Relaxed structures from a DFT study of the bcc Mo(110) / 7.2 O atoms per nm² / hcp Ru(0001) junction

They can include metastable forms and reference structures, such as a clean host or a free molecule. Learned potentials proposed many of the starting structures, and made any amorphous part.

The stack (Mo69O7Ru75), relaxed in r2SCAN under constraints:
151
Lattice="8.1495 0 0 1.4341 11.8579 0 0 0 34" pbc="T T F"
Mo 1.506 0.423 6.5
Mo 4.519 1.27 6.5
Mo 7.532 2.117 6.5
Mo 2.396 2.964 6.5
Mo 5.409 3.811 6.5
Mo 8.422 4.658 6.5
Mo 3.285 5.505 6.5
Mo 6.298 6.352 6.5
Mo 1.162 7.199 6.5
Mo 4.175 8.046 6.5
Mo 7.188 8.893 6.5
Mo 2.051 9.74 6.5
Mo 5.064 10.587 6.5
Mo 8.077 11.434 6.5
Mo 0 0 8.745
Mo 3.013 0.847 8.745
Mo 6.026 1.694 8.745
Mo 0.889 2.541 8.745
Mo 3.902 3.388 8.745
Mo 6.915 4.235 8.745
Mo 1.779 5.082 8.745
Mo 4.792 5.929 8.745
Mo 7.805 6.776 8.745
Mo 2.668 7.623 8.745
Mo 5.681 8.47 8.745
Mo 8.694 9.317 8.745
Mo 3.558 10.164 8.745
Mo 6.571 11.011 8.745
Mo 1.476 0.424 10.972
Mo 4.51 1.271 11.009
Mo 7.521 2.109 10.965
Mo 2.384 3.001 10.991
Mo 5.417 3.817 10.997
Mo 8.438 4.668 10.991
Mo 3.308 5.478 10.981
Mo 6.307 6.374 10.983
Mo 1.17 7.203 10.998
Mo 4.195 8.04 10.981
Mo 7.177 8.938 10.999
Mo 2.044 9.746 10.993
Mo 5.066 10.597 10.991
Mo 8.068 11.445 11.026
Mo 2.897 0.882 13.049
Mo 2.665 7.547 13.026
Mo 3.873 3.41 13.186
Mo 7.009 4.258 13.179
Mo 7.845 6.901 13.197
Mo 5.64 8.547 13.242
Mo 3.516 10.196 13.197
Mo 8.104 0.046 13.325
Mo 6.089 1.758 13.282
Mo 0.79 2.514 13.27
Mo 4.915 5.924 13.255
Mo 6.547 11.017 13.321
Mo 1.688 5.188 13.353
Mo 8.632 9.389 13.358
O 2.465 2.439 14.509
O 3.491 4.916 14.479
O 2.328 8.907 14.477
O 3.848 0.225 14.754
O 4.96 2.62 14.795
O 6.109 5.011 14.837
O 5.03 7.274 14.786
Mo 7.756 1.072 15.81
Mo 7.831 5.605 15.82
Mo 1.052 7.818 15.772
Mo 2.392 10.526 15.837
Mo 1.02 3.384 15.889
Mo 6.555 8.032 15.882
Mo 5.241 10.383 15.882
Mo 7.925 10.458 15.854
Mo 2.305 0.948 15.987
Mo 5.149 1.029 16.069
Mo 6.323 3.421 16.066
Mo 2.628 5.536 16.149
Mo 3.716 8.118 16.055
Ru 7.862 7.238 18.041
Ru 9.241 9.617 18.049
Ru 1.001 0.149 18.084
Ru 3.737 0.139 18.099
Ru 6.49 0.12 18.104
Ru 2.428 2.535 18.079
Ru 7.85 2.523 18.079
Ru 3.826 4.845 18.147
Ru 1.048 4.876 18.109
Ru 5.16 7.23 18.095
Ru 2.423 7.27 18.118
Ru 6.532 9.624 18.065
Ru 3.833 9.66 18.084
Ru 5.104 2.547 18.176
Ru 6.477 4.921 18.155
Ru 2.376 0.951 20.235
Ru 1.057 3.302 20.228
Ru 6.49 3.314 20.248
Ru 2.434 5.676 20.243
Ru 7.856 5.687 20.245
Ru 1.066 8.058 20.216
Ru 3.806 8.059 20.221
Ru 6.506 8.056 20.229
Ru 2.445 10.43 20.22
Ru 5.174 10.423 20.243
Ru 7.891 10.419 20.231
Ru 5.114 0.935 20.252
Ru 7.816 0.95 20.252
Ru 3.75 3.316 20.289
Ru 5.124 5.697 20.273
Ru 2.429 7.271 22.349
Ru 1.028 0.145 22.356
Ru 3.743 0.146 22.352
Ru 6.465 0.143 22.363
Ru 2.399 2.519 22.373
Ru 5.12 2.514 22.362
Ru 7.839 2.519 22.366
Ru 1.055 4.89 22.357
Ru 3.776 4.897 22.376
Ru 6.499 4.896 22.357
Ru 5.148 7.271 22.371
Ru 7.868 7.267 22.352
Ru 3.802 9.638 22.351
Ru 6.524 9.635 22.356
Ru 9.242 9.63 22.356
Ru 2.389 0.943 24.472
Ru 5.105 0.943 24.472
Ru 7.822 0.943 24.472
Ru 1.046 3.314 24.472
Ru 3.762 3.314 24.472
Ru 6.479 3.314 24.472
Ru 2.419 5.686 24.472
Ru 5.135 5.686 24.472
Ru 7.852 5.686 24.472
Ru 1.076 8.057 24.472
Ru 3.792 8.057 24.472
Ru 6.509 8.057 24.472
Ru 2.449 10.429 24.472
Ru 5.166 10.429 24.472
Ru 7.882 10.429 24.472
Ru 1.028 0.149 26.593
Ru 3.744 0.149 26.593
Ru 6.461 0.149 26.593
Ru 2.401 2.521 26.593
Ru 5.118 2.521 26.593
Ru 7.834 2.521 26.593
Ru 1.058 4.892 26.593
Ru 3.774 4.892 26.593
Ru 6.491 4.892 26.593
Ru 2.431 7.264 26.593
Ru 5.148 7.264 26.593
Ru 7.864 7.264 26.593
Ru 3.805 9.635 26.593
Ru 6.521 9.635 26.593
Ru 9.238 9.635 26.593

The stack (Mo70O7Ru75), relaxed in r2SCAN under constraints:
152
Lattice="8.1495 0 0 1.4341 11.8579 0 0 0 34" pbc="T T F"
Mo 1.506 0.423 6.5
Mo 4.519 1.27 6.5
Mo 7.532 2.117 6.5
Mo 2.396 2.964 6.5
Mo 5.409 3.811 6.5
Mo 8.422 4.658 6.5
Mo 3.285 5.505 6.5
Mo 6.298 6.352 6.5
Mo 1.162 7.199 6.5
Mo 4.175 8.046 6.5
Mo 7.188 8.893 6.5
Mo 2.051 9.74 6.5
Mo 5.064 10.587 6.5
Mo 8.077 11.434 6.5
Mo 0 0 8.745
Mo 3.013 0.847 8.745
Mo 6.026 1.694 8.745
Mo 0.889 2.541 8.745
Mo 3.902 3.388 8.745
Mo 6.915 4.235 8.745
Mo 1.779 5.082 8.745
Mo 4.792 5.929 8.745
Mo 7.805 6.776 8.745
Mo 2.668 7.623 8.745
Mo 5.681 8.47 8.745
Mo 8.694 9.317 8.745
Mo 3.558 10.164 8.745
Mo 6.571 11.011 8.745
Mo 1.518 0.419 10.995
Mo 4.499 1.315 10.999
Mo 7.524 2.122 10.995
Mo 2.394 2.976 10.99
Mo 5.399 3.813 11.019
Mo 8.391 4.661 10.976
Mo 3.278 5.489 10.992
Mo 6.292 6.34 10.974
Mo 1.152 7.234 10.988
Mo 4.182 8.055 10.984
Mo 7.205 8.902 10.979
Mo 2.075 9.731 10.967
Mo 5.073 10.615 10.992
Mo 8.084 11.438 11.008
Mo 1.658 5.12 13.05
Mo 2.664 7.661 13.066
Mo 9.563 11.762 13.076
Mo 0.83 2.57 13.192
Mo 4.861 5.963 13.238
Mo 5.807 8.493 13.176
Mo 6.607 11.141 13.212
Mo 2.959 0.925 13.25
Mo 5.949 1.761 13.33
Mo 3.855 3.389 13.325
Mo 6.861 4.295 13.349
Mo 7.692 6.744 13.297
Mo 8.616 9.389 13.338
Mo 3.685 10.155 13.252
O 7.737 1.355 14.427
O 2.299 9.098 14.519
O 1.23 6.701 14.593
O 2.586 4.418 14.757
O 3.743 6.821 14.788
O 4.88 9.236 14.817
O 3.792 11.491 14.787
Mo 6.49 0.379 15.833
Mo 3.854 0.414 15.907
Mo 2.509 2.733 15.922
Mo 5.201 2.837 15.861
Mo 7.851 2.842 15.919
Mo 6.53 5.246 15.857
Mo 7.851 7.636 15.908
Mo 6.522 9.931 15.869
Mo 1.044 5.14 15.992
Mo 5.175 7.632 16.033
Mo 9.29 9.983 15.999
Mo 1.081 0.474 16.081
Mo 3.898 5.201 16.074
Mo 2.422 7.652 16.167
Ru 3.816 2.038 18.1
Ru 6.509 2.027 18.096
Ru 1.102 2.061 18.139
Ru 2.458 4.384 18.12
Ru 5.21 4.379 18.139
Ru 7.878 4.414 18.131
Ru 1.088 6.747 18.133
Ru 6.563 6.779 18.112
Ru 7.917 9.158 18.104
Ru 3.865 11.495 18.135
Ru 6.578 11.507 18.111
Ru 9.289 11.517 18.141
Ru 3.834 6.791 18.178
Ru 2.517 9.195 18.159
Ru 5.191 9.18 18.155
Ru 1.082 0.463 20.27
Ru 3.783 0.462 20.265
Ru 6.499 0.46 20.261
Ru 2.454 2.828 20.288
Ru 5.167 2.826 20.283
Ru 7.874 2.83 20.269
Ru 1.099 5.198 20.291
Ru 3.822 5.193 20.286
Ru 6.531 5.207 20.3
Ru 2.462 7.586 20.292
Ru 5.202 7.588 20.28
Ru 7.905 7.579 20.286
Ru 6.563 9.941 20.27
Ru 9.282 9.935 20.285
Ru 3.849 9.951 20.312
Ru 1.081 2.038 22.398
Ru 3.804 2.034 22.395
Ru 6.519 2.032 22.398
Ru 2.459 4.41 22.402
Ru 5.177 4.405 22.403
Ru 7.889 4.405 22.398
Ru 1.112 6.78 22.403
Ru 3.831 6.778 22.395
Ru 6.546 6.778 22.4
Ru 2.487 9.157 22.408
Ru 5.205 9.152 22.406
Ru 7.918 9.152 22.403
Ru 3.862 11.528 22.404
Ru 6.581 11.525 22.386
Ru 9.29 11.529 22.388
Ru 1.07 0.458 24.511
Ru 3.786 0.458 24.511
Ru 6.503 0.458 24.511
Ru 2.443 2.83 24.511
Ru 5.16 2.83 24.511
Ru 7.876 2.83 24.511
Ru 1.1 5.202 24.511
Ru 3.816 5.202 24.511
Ru 6.533 5.202 24.511
Ru 2.473 7.573 24.511
Ru 5.19 7.573 24.511
Ru 7.906 7.573 24.511
Ru 3.847 9.945 24.511
Ru 6.563 9.945 24.511
Ru 9.28 9.945 24.511
Ru 1.082 2.037 26.632
Ru 3.799 2.037 26.632
Ru 6.515 2.037 26.632
Ru 2.456 4.408 26.632
Ru 5.172 4.408 26.632
Ru 7.889 4.408 26.632
Ru 1.112 6.78 26.632
Ru 3.829 6.78 26.632
Ru 6.545 6.78 26.632
Ru 2.486 9.151 26.632
Ru 5.202 9.151 26.632
Ru 7.919 9.151 26.632
Ru 3.859 11.523 26.632
Ru 6.576 11.523 26.632
Ru 9.292 11.523 26.632

The stack (Mo70O7Ru76), relaxed in r2SCAN under constraints:
153
Lattice="8.1495 0 0 1.4341 11.8579 0 0 0 34" pbc="T T F"
Mo 1.506 0.423 6.5
Mo 4.519 1.27 6.5
Mo 7.532 2.117 6.5
Mo 2.396 2.964 6.5
Mo 5.409 3.811 6.5
Mo 8.422 4.658 6.5
Mo 3.285 5.505 6.5
Mo 6.298 6.352 6.5
Mo 1.162 7.199 6.5
Mo 4.175 8.046 6.5
Mo 7.188 8.893 6.5
Mo 2.051 9.74 6.5
Mo 5.064 10.587 6.5
Mo 8.077 11.434 6.5
Mo 0 0 8.745
Mo 3.013 0.847 8.745
Mo 6.026 1.694 8.745
Mo 0.889 2.541 8.745
Mo 3.902 3.388 8.745
Mo 6.915 4.235 8.745
Mo 1.779 5.082 8.745
Mo 4.792 5.929 8.745
Mo 7.805 6.776 8.745
Mo 2.668 7.623 8.745
Mo 5.681 8.47 8.745
Mo 8.694 9.317 8.745
Mo 3.558 10.164 8.745
Mo 6.571 11.011 8.745
Mo 1.502 0.437 10.99
Mo 4.502 1.288 11.008
Mo 7.528 2.125 11.02
Mo 2.398 2.943 10.994
Mo 5.404 3.79 10.992
Mo 8.417 4.659 11.001
Mo 3.294 5.481 10.985
Mo 6.309 6.337 10.962
Mo 1.162 7.227 11.005
Mo 4.188 8.051 10.953
Mo 7.205 8.904 10.984
Mo 2.031 9.755 10.988
Mo 5.065 10.62 10.951
Mo 8.067 11.443 11.036
Mo 3.537 10.188 13.046
Mo 1.753 5.09 13.055
Mo 2.717 7.591 13.126
Mo 5.726 8.507 13.084
Mo 4.892 5.919 13.159
Mo 6.635 11.071 13.22
Mo 8.102 0.097 13.288
Mo 2.971 0.889 13.271
Mo 0.897 2.476 13.252
Mo 3.898 3.367 13.318
Mo 6.798 4.199 13.295
Mo 7.674 6.864 13.287
Mo 5.993 1.709 13.371
Mo 8.649 9.421 13.414
O 1.287 6.562 14.448
O 2.396 9.129 14.422
O 8.428 4.133 14.621
O 2.756 4.332 14.812
O 3.952 6.705 14.804
O 4.117 11.276 14.784
O 5.275 9.008 14.972
Mo 6.756 0.196 15.812
Mo 4.164 0.329 15.917
Mo 1.279 0.366 15.938
Mo 5.445 2.699 15.907
Mo 6.835 5.054 15.926
Mo 2.753 2.625 15.978
Mo 8.085 2.59 15.969
Mo 8.22 7.396 16.024
Mo 6.883 9.737 16.02
Mo 4.141 5.062 16.107
Mo 5.49 7.349 16.083
Mo 1.403 9.733 16.137
Mo 1.374 5.073 16.18
Mo 4.016 9.822 16.293
Ru 2.731 7.438 16.352
Ru 1.356 1.859 18.144
Ru 6.855 11.348 18.128
Ru 6.779 1.85 18.155
Ru 4.081 1.864 18.152
Ru 2.746 4.216 18.229
Ru 5.486 4.232 18.175
Ru 8.152 4.221 18.197
Ru 6.838 6.598 18.197
Ru 5.492 8.971 18.25
Ru 8.173 8.976 18.242
Ru 1.413 11.371 18.185
Ru 4.152 11.405 18.222
Ru 1.361 6.616 18.296
Ru 4.122 6.599 18.277
Ru 2.728 8.976 18.342
Ru 6.768 0.289 20.334
Ru 8.145 2.648 20.337
Ru 5.433 2.656 20.347
Ru 1.339 0.297 20.35
Ru 4.077 0.298 20.358
Ru 2.716 2.651 20.37
Ru 1.372 5.022 20.374
Ru 4.102 5.021 20.366
Ru 6.808 5.025 20.378
Ru 2.753 7.394 20.443
Ru 5.474 7.395 20.375
Ru 8.169 7.399 20.395
Ru 1.389 9.801 20.381
Ru 4.122 9.793 20.382
Ru 6.836 9.792 20.383
Ru 1.353 1.87 22.475
Ru 4.077 1.868 22.481
Ru 6.788 1.865 22.477
Ru 2.731 4.231 22.495
Ru 5.449 4.227 22.48
Ru 8.162 4.228 22.482
Ru 1.381 6.604 22.5
Ru 4.108 6.604 22.505
Ru 6.819 6.6 22.493
Ru 2.757 8.991 22.498
Ru 5.478 8.983 22.5
Ru 8.188 8.983 22.501
Ru 1.417 11.362 22.489
Ru 4.134 11.364 22.487
Ru 6.849 11.359 22.485
Ru 1.342 0.288 24.601
Ru 4.059 0.288 24.601
Ru 6.775 0.288 24.601
Ru 2.716 2.659 24.601
Ru 5.432 2.659 24.601
Ru 8.149 2.659 24.601
Ru 1.372 5.031 24.601
Ru 4.089 5.031 24.601
Ru 6.805 5.031 24.601
Ru 2.746 7.403 24.601
Ru 5.462 7.403 24.601
Ru 8.179 7.403 24.601
Ru 1.403 9.774 24.601
Ru 4.119 9.774 24.601
Ru 6.836 9.774 24.601
Ru 1.355 1.866 26.722
Ru 4.071 1.866 26.722
Ru 6.788 1.866 26.722
Ru 2.728 4.237 26.722
Ru 5.445 4.237 26.722
Ru 8.161 4.237 26.722
Ru 1.385 6.609 26.722
Ru 4.101 6.609 26.722
Ru 6.818 6.609 26.722
Ru 2.758 8.981 26.722
Ru 5.475 8.981 26.722
Ru 8.191 8.981 26.722
Ru 1.415 11.352 26.722
Ru 4.132 11.352 26.722
Ru 6.848 11.352 26.722

The stack (Mo68O7Ru75), relaxed in r2SCAN under constraints:
150
Lattice="8.1495 0 0 1.4341 11.8579 0 0 0 34" pbc="T T F"
Mo 1.506 0.423 6.5
Mo 4.519 1.27 6.5
Mo 7.532 2.117 6.5
Mo 2.396 2.964 6.5
Mo 5.409 3.811 6.5
Mo 8.422 4.658 6.5
Mo 3.285 5.505 6.5
Mo 6.298 6.352 6.5
Mo 1.162 7.199 6.5
Mo 4.175 8.046 6.5
Mo 7.188 8.893 6.5
Mo 2.051 9.74 6.5
Mo 5.064 10.587 6.5
Mo 8.077 11.434 6.5
Mo 0 0 8.745
Mo 3.013 0.847 8.745
Mo 6.026 1.694 8.745
Mo 0.889 2.541 8.745
Mo 3.902 3.388 8.745
Mo 6.915 4.235 8.745
Mo 1.779 5.082 8.745
Mo 4.792 5.929 8.745
Mo 7.805 6.776 8.745
Mo 2.668 7.623 8.745
Mo 5.681 8.47 8.745
Mo 8.694 9.317 8.745
Mo 3.558 10.164 8.745
Mo 6.571 11.011 8.745
Mo 1.515 0.429 11.006
Mo 4.526 1.257 10.992
Mo 7.536 2.095 10.983
Mo 2.374 2.959 10.983
Mo 5.403 3.786 10.965
Mo 8.417 4.649 11.008
Mo 3.257 5.49 10.971
Mo 6.315 6.349 10.96
Mo 1.169 7.19 11.002
Mo 4.173 8.073 10.961
Mo 7.194 8.9 11.006
Mo 2.074 9.741 11.01
Mo 5.08 10.59 11.024
Mo 8.096 11.43 11.003
Mo 4.716 5.932 12.981
Mo 3.019 0.921 13.204
Mo 3.857 3.324 13.248
Mo 6.89 4.12 13.174
Mo 7.839 6.794 13.23
Mo 5.622 8.368 13.174
Mo 8.726 9.293 13.222
Mo 3.546 10.159 13.24
Mo 0.057 0.045 13.329
Mo 5.978 1.669 13.251
Mo 0.865 2.525 13.287
Mo 1.859 5.028 13.275
Mo 2.678 7.555 13.336
Mo 6.701 11.057 13.296
O 5.039 11.205 14.437
O 4.084 8.711 14.544
O 5.368 5.03 14.674
O 7.848 5.255 14.703
O 6.498 7.413 14.76
O 7.468 9.842 14.812
O 2.64 11.029 14.891
Mo 6.696 1.078 15.749
Mo 2.569 3.291 15.687
Mo 4.089 0.793 15.804
Mo 1.284 0.997 15.83
Mo 5.272 3.308 15.794
Mo 8.034 3.47 15.824
Mo 3.746 5.775 15.767
Mo 1.224 6.062 15.848
Mo 9.103 10.552 15.819
Mo 7.886 8.243 15.98
Mo 2.67 8.358 15.961
Mo 6.503 5.899 16.182
Ru 2.557 4.978 17.934
Ru 4.025 7.341 17.942
Ru 2.574 0.192 18.025
Ru 5.284 0.197 17.997
Ru 8 0.22 18.033
Ru 1.22 2.61 17.972
Ru 3.922 2.595 17.965
Ru 6.642 2.591 17.969
Ru 8.03 4.968 18.043
Ru 5.22 4.919 18.067
Ru 1.228 7.348 18.083
Ru 6.672 7.441 18.142
Ru 2.613 9.743 18.053
Ru 5.329 9.728 18.095
Ru 8.032 9.725 18.139
Ru 1.209 1.04 20.142
Ru 3.914 1.036 20.131
Ru 3.912 5.787 20.148
Ru 6.627 1.046 20.154
Ru 2.566 3.397 20.163
Ru 5.276 3.374 20.164
Ru 8.003 3.393 20.165
Ru 1.233 5.771 20.17
Ru 6.647 5.762 20.186
Ru 2.612 8.153 20.164
Ru 5.291 8.162 20.187
Ru 8.046 8.15 20.222
Ru 3.98 10.513 20.16
Ru 6.665 10.517 20.183
Ru 9.411 10.517 20.189
Ru 2.55 0.24 22.276
Ru 5.267 0.247 22.278
Ru 7.985 0.249 22.275
Ru 1.208 2.61 22.281
Ru 3.92 2.607 22.283
Ru 6.641 2.612 22.287
Ru 2.58 4.976 22.277
Ru 5.286 4.974 22.282
Ru 8.015 4.976 22.287
Ru 1.239 7.345 22.304
Ru 3.951 7.345 22.289
Ru 6.663 7.348 22.289
Ru 2.611 9.729 22.289
Ru 5.322 9.728 22.303
Ru 8.042 9.733 22.297
Ru 1.192 1.03 24.401
Ru 3.908 1.03 24.401
Ru 6.625 1.03 24.401
Ru 2.565 3.402 24.401
Ru 5.282 3.402 24.401
Ru 7.998 3.402 24.401
Ru 1.222 5.773 24.401
Ru 3.939 5.773 24.401
Ru 6.655 5.773 24.401
Ru 2.596 8.145 24.401
Ru 5.312 8.145 24.401
Ru 8.029 8.145 24.401
Ru 3.969 10.516 24.401
Ru 6.686 10.516 24.401
Ru 9.402 10.516 24.401
Ru 2.547 0.236 26.522
Ru 5.264 0.236 26.522
Ru 7.98 0.236 26.522
Ru 1.204 2.608 26.522
Ru 3.921 2.608 26.522
Ru 6.637 2.608 26.522
Ru 2.578 4.98 26.522
Ru 5.294 4.98 26.522
Ru 8.011 4.98 26.522
Ru 1.235 7.351 26.522
Ru 3.951 7.351 26.522
Ru 6.668 7.351 26.522
Ru 2.608 9.723 26.522
Ru 5.325 9.723 26.522
Ru 8.041 9.723 26.522

The stack (Mo68O7Ru75), relaxed in r2SCAN under constraints:
150
Lattice="8.1495 0 0 1.4341 11.8579 0 0 0 34" pbc="T T F"
Mo 1.506 0.423 6.5
Mo 4.519 1.27 6.5
Mo 7.532 2.117 6.5
Mo 2.396 2.964 6.5
Mo 5.409 3.811 6.5
Mo 8.422 4.658 6.5
Mo 3.285 5.505 6.5
Mo 6.298 6.352 6.5
Mo 1.162 7.199 6.5
Mo 4.175 8.046 6.5
Mo 7.188 8.893 6.5
Mo 2.051 9.74 6.5
Mo 5.064 10.587 6.5
Mo 8.077 11.434 6.5
Mo 0 0 8.745
Mo 3.013 0.847 8.745
Mo 6.026 1.694 8.745
Mo 0.889 2.541 8.745
Mo 3.902 3.388 8.745
Mo 6.915 4.235 8.745
Mo 1.779 5.082 8.745
Mo 4.792 5.929 8.745
Mo 7.805 6.776 8.745
Mo 2.668 7.623 8.745
Mo 5.681 8.47 8.745
Mo 8.694 9.317 8.745
Mo 3.558 10.164 8.745
Mo 6.571 11.011 8.745
Mo 3.308 5.479 10.943
Mo 1.499 0.423 10.996
Mo 4.524 1.288 11.009
Mo 7.545 2.103 10.988
Mo 2.421 2.925 10.979
Mo 5.44 3.813 11.005
Mo 8.455 4.649 10.987
Mo 6.305 6.366 10.985
Mo 1.146 7.211 11.019
Mo 4.153 8.081 10.966
Mo 7.159 8.914 11.011
Mo 2.015 9.746 11.004
Mo 5.038 10.614 10.988
Mo 8.057 11.428 10.981
Mo 1.884 4.959 13.125
Mo 4.754 5.965 13.058
Mo 6.039 1.649 13.189
Mo 7.107 4.222 13.193
Mo 7.73 6.802 13.192
Mo 2.633 7.486 13.152
Mo 5.517 8.518 13.224
Mo 8.063 0.053 13.257
Mo 3.005 0.873 13.304
Mo 0.935 2.507 13.279
Mo 3.886 3.424 13.318
Mo 8.526 9.396 13.297
Mo 3.481 10.238 13.266
Mo 6.489 11.021 13.262
O 2.265 8.987 14.412
O 6.09 3.107 14.679
O 7.351 5.525 14.798
O 1.938 6.205 14.812
O 8.08 8.049 14.831
O 4.585 5.053 14.857
O 5.275 7.681 15.147
Mo 1.151 0.022 15.645
Mo 7.919 11.55 15.632
Mo 7.705 2.252 15.712
Mo 2.28 2.482 15.704
Mo 5.167 11.549 15.726
Mo 4.802 2.041 15.839
Mo 3.952 9.163 15.811
Mo 0.852 4.804 15.877
Mo 3.6 6.498 15.87
Mo 6.634 9.082 15.884
Mo 9.247 9.274 16.083
Mo 6.121 4.65 16.186
Ru 2.394 0.693 17.923
Ru 7.805 0.672 17.865
Ru 1.003 3.056 17.933
Ru 5.114 0.631 17.972
Ru 6.456 2.982 18.017
Ru 3.723 3.098 17.953
Ru 2.402 5.434 17.997
Ru 7.818 5.458 18.047
Ru 1.038 7.724 18.032
Ru 5.153 10.12 18
Ru 2.491 10.198 17.985
Ru 7.846 10.189 18.028
Ru 5.015 5.501 18.105
Ru 6.479 7.737 18.084
Ru 3.78 7.75 18.086
Ru 5.077 2.244 20.113
Ru 7.82 2.242 20.122
Ru 2.376 2.262 20.086
Ru 1.021 4.615 20.15
Ru 6.501 9.356 20.135
Ru 9.233 9.369 20.103
Ru 5.16 11.746 20.105
Ru 2.445 11.763 20.089
Ru 7.892 11.751 20.147
Ru 3.734 4.605 20.169
Ru 6.467 4.612 20.175
Ru 2.395 7.003 20.166
Ru 5.129 7.02 20.218
Ru 7.843 7.015 20.175
Ru 3.783 9.389 20.162
Ru 2.366 0.676 22.249
Ru 5.08 0.673 22.248
Ru 7.803 0.673 22.248
Ru 1.021 3.04 22.254
Ru 3.734 3.036 22.265
Ru 6.456 3.034 22.256
Ru 2.386 5.412 22.255
Ru 5.103 5.406 22.259
Ru 7.832 5.418 22.262
Ru 1.053 7.798 22.279
Ru 3.76 7.808 22.275
Ru 6.495 7.798 22.296
Ru 2.43 10.174 22.256
Ru 5.147 10.176 22.256
Ru 7.865 10.167 22.256
Ru 2.377 2.254 24.374
Ru 5.094 2.254 24.374
Ru 7.81 2.254 24.374
Ru 1.034 4.625 24.374
Ru 3.75 4.625 24.374
Ru 6.467 4.625 24.374
Ru 2.407 6.997 24.374
Ru 5.124 6.997 24.374
Ru 7.84 6.997 24.374
Ru 3.781 9.368 24.374
Ru 6.497 9.368 24.374
Ru 9.214 9.368 24.374
Ru 2.438 11.74 24.374
Ru 5.154 11.74 24.374
Ru 7.871 11.74 24.374
Ru 2.365 0.675 26.496
Ru 5.081 0.675 26.496
Ru 7.798 0.675 26.496
Ru 1.021 3.047 26.496
Ru 3.738 3.047 26.496
Ru 6.454 3.047 26.496
Ru 2.395 5.419 26.496
Ru 5.111 5.419 26.496
Ru 7.828 5.419 26.496
Ru 1.052 7.79 26.496
Ru 3.768 7.79 26.496
Ru 6.485 7.79 26.496
Ru 2.425 10.162 26.496
Ru 5.142 10.162 26.496
Ru 7.858 10.162 26.496
